Relaxed surfaces of Fe4GeAs3 (Pm)

Miller indices refer to the conventional cell with roughly a = 5.5 Å, b = 3.3 Å, c = 6.0 Å, beta = 90.0°. A slab's termination, or an adsorbate's site, needn't be the most stable one. Unless it was free, the lattice is the bulk crystal's, which may come from another functional.

A (101) slab (12 As, 16 Fe and 4 Ge atoms, net moment 0.3 μB), relaxed in r2SCAN with the first 14 atoms held:
32
Lattice="3.3782 0 0 0 8.1495 0 0 0 29.3844" pbc="T T F"
Ge 0 7.181 11.752
Fe 0 1.412 11.901
Fe 1.689 5.407 11.871
Fe 0 3.716 13.463
Fe 1.689 7.745 13.472
As 1.689 1.954 13.624
As 1.689 5.306 14.202
As 0 7.546 15.183
Ge 0 2.737 15.809
Fe 1.689 0.963 15.927
Fe 0 5.117 15.957
Fe 1.689 3.301 17.528
Fe 0 7.421 17.519
As 1.689 5.66 17.68
As 0 7.984 7.004
Ge 0 3.311 7.456
Fe 1.689 1.414 7.81
Fe 0 5.635 8.041
Fe 1.689 4.01 9.259
Fe 0 0.012 9.397
As 1.689 6.415 9.62
As 1.689 1.592 10.177
As 0 3.845 11.087
As 1.689 0.854 18.284
As 0 3.087 19.2
Ge 0 6.431 19.845
Fe 1.689 4.665 19.978
Fe 0 0.705 20.184
Fe 1.689 7.205 21.404
Fe 0 3.2 21.572
As 1.689 1.355 22.006
As 1.689 4.82 22.339

A (10-1) slab (12 As, 16 Fe and 4 Ge atoms, net moment 0.1 μB), relaxed in r2SCAN with the first 14 atoms held:
32
Lattice="3.3782 0 0 0 8.146 0 0 0 29.3939" pbc="T T F"
As 0 3.067 11.803
Fe 1.689 4.789 11.846
Fe 0 0.729 11.89
Fe 1.689 2.468 13.43
As 1.689 0.137 13.541
Fe 0 6.518 13.512
As 1.689 4.851 14.208
Ge 0 2.746 15.186
Fe 1.689 1.085 15.904
Fe 0 5.171 15.948
As 0 7.51 15.861
Fe 1.689 6.91 17.488
Fe 0 2.814 17.57
As 1.689 4.579 17.599
Ge 0 2.205 7.065
As 0 6.893 7.434
Fe 1.689 0.521 7.795
Fe 0 4.59 7.961
Fe 1.689 6.204 9.222
Fe 0 2.058 9.488
As 1.689 3.81 9.482
As 1.689 0.394 10.159
Ge 0 6.426 11.083
As 1.689 1.171 18.293
Ge 0 7.21 19.239
As 0 3.833 19.912
Fe 1.689 5.557 19.921
Fe 0 1.448 20.124
Fe 1.689 3.22 21.505
Fe 0 7.164 21.614
As 1.689 0.847 21.869
As 1.689 5.553 22.347

A (011) slab (24 As, 32 Fe and 8 Ge atoms), relaxed in r2SCAN with the first 24 atoms held:
64
Lattice="8.8187 0 0 1.9762 8.5978 0 0 0 24.9357" pbc="T T F"
Fe 8.878 3.488 10.84
Fe 4.447 3.569 10.822
Fe 5.456 7.787 10.84
Fe 9.845 7.867 10.822
Fe 5.724 1.059 11.138
Fe 2.303 5.357 11.138
Fe 1.303 1.018 11.158
Fe 6.7 5.317 11.158
As 2.246 3.135 11.941
As 7.643 7.434 11.941
As 7.962 1.396 11.974
As 4.54 5.695 11.974
Ge 4.837 2.461 12.975
As 7.894 4.199 12.961
Ge 10.234 6.76 12.975
As 4.473 8.498 12.961
Fe 4.774 0.219 13.786
Fe 0.344 0.3 13.767
Fe 1.353 4.518 13.786
Fe 5.741 4.598 13.767
Fe 2.597 2.048 14.103
Fe 7.018 2.088 14.084
Fe 7.994 6.347 14.103
Fe 3.597 6.387 14.084
As 5.431 2.155 6.899
As 2.01 6.454 6.899
Ge 2.169 0.441 7.003
Ge 7.567 4.74 7.003
Fe 3.318 2.429 7.946
Fe 8.715 6.728 7.946
Fe 7.585 2.495 7.993
Fe 4.164 6.794 7.993
Fe 5.431 4.237 8.238
Fe 2.01 8.536 8.238
Fe 4.328 0.114 8.26
Fe 9.725 4.413 8.26
As 0.997 2.074 8.829
As 6.395 6.373 8.829
As 6.649 0.395 8.895
As 3.228 4.694 8.895
Ge 3.529 1.453 10.124
As 6.6 3.172 10.061
Ge 8.926 5.752 10.124
As 3.179 7.47 10.061
As 3.572 4.138 14.796
As 8.969 8.437 14.796
As 9.257 2.434 14.873
As 5.836 6.732 14.873
Ge 6.067 3.54 16.043
Ge 2.645 7.839 16.043
As 3.834 0.902 16.069
As 9.231 5.201 16.069
Fe 6.184 1.197 16.648
Fe 2.763 5.496 16.648
Fe 1.613 1.381 16.693
Fe 7.01 5.68 16.693
Fe 8.287 3.079 16.937
Fe 4.866 7.378 16.937
Fe 3.723 3.182 16.974
Fe 9.121 7.481 16.974
As 8.329 0.86 17.932
As 4.908 5.159 17.932
As 1.611 3.527 18.012
As 7.008 7.826 18.012

A (210) slab (30 As, 40 Fe and 10 Ge atoms), relaxed in r2SCAN with the first 32 atoms held:
80
Lattice="10.5833 0 0 -3.745 9.9015 0 0 0 24.2007" pbc="T T F"
Fe 8.092 2.506 10.531
Fe 4.121 4.463 10.5
Fe 0.928 7.457 10.531
Fe -3.043 9.414 10.5
As -0.131 1.8 10.737
As 5.654 2.582 10.69
As 3.289 6.751 10.737
As -1.51 7.532 10.69
Ge 2.568 1.023 11.333
Ge 5.987 5.974 11.333
As 7.328 0.218 11.358
As 0.164 5.169 11.358
Fe 4.925 0.298 11.547
Fe 1.704 3.31 11.538
Fe 8.344 5.249 11.547
Fe 5.123 8.26 11.538
Fe 9.128 1.002 12.632
Fe 1.964 5.952 12.632
Fe 5.935 3.996 12.663
Fe -1.229 8.946 12.663
As 3.498 4.071 12.821
As 6.917 9.022 12.821
As 8.296 3.29 12.868
As 1.132 8.24 12.868
As 5.172 1.708 13.489
Ge 0.411 2.513 13.464
As -1.993 6.658 13.489
Ge 3.83 7.464 13.464
Fe 2.768 1.787 13.679
Fe -0.453 4.799 13.669
Fe 6.187 6.738 13.679
Fe 2.966 9.75 13.669
As 4.345 2.077 6.939
Ge -0.22 3.283 6.903
As 7.764 7.028 6.939
Ge 3.199 8.234 6.903
Fe 1.9 2.28 7.431
Fe 5.319 7.231 7.431
Fe 5.943 0.458 7.531
Fe -1.222 5.409 7.531
As 7.949 1.343 8.282
As 0.785 6.294 8.282
Fe -0.259 1.296 8.416
Fe 6.085 2.881 8.394
Fe 3.16 6.247 8.416
Fe -1.08 7.832 8.394
As 1.961 0.194 8.48
As 5.38 5.145 8.48
Ge 7.976 4.419 9.142
Ge 0.812 9.37 9.142
As 2.331 3.785 9.152
As 5.75 8.736 9.152
Fe 3.855 1.818 9.367
Fe -0.131 3.79 9.35
Fe 7.275 6.768 9.367
Fe 3.288 8.741 9.35
Fe 6.974 2.508 14.78
Fe -0.19 7.459 14.78
Fe 0.359 0.502 14.883
Fe 3.778 5.453 14.883
As 8.462 0.52 15.008
As 1.298 5.471 15.008
As 6.292 4.841 15.064
As -0.873 9.791 15.064
Fe 4.707 1.44 15.768
Fe 0.538 3.018 15.786
As 2.896 3.063 15.811
Ge 8.911 4.147 15.786
Fe 8.127 6.39 15.768
Fe 3.957 7.969 15.786
As 6.315 8.014 15.811
Ge 1.747 9.098 15.786
Fe 8.888 1.996 16.741
Fe 4.862 3.956 16.697
Fe 1.724 6.947 16.741
Fe -2.302 8.907 16.697
As 6.447 2.222 17.183
As -0.717 7.172 17.183
As 0.437 1.193 17.319
As 3.857 6.144 17.319
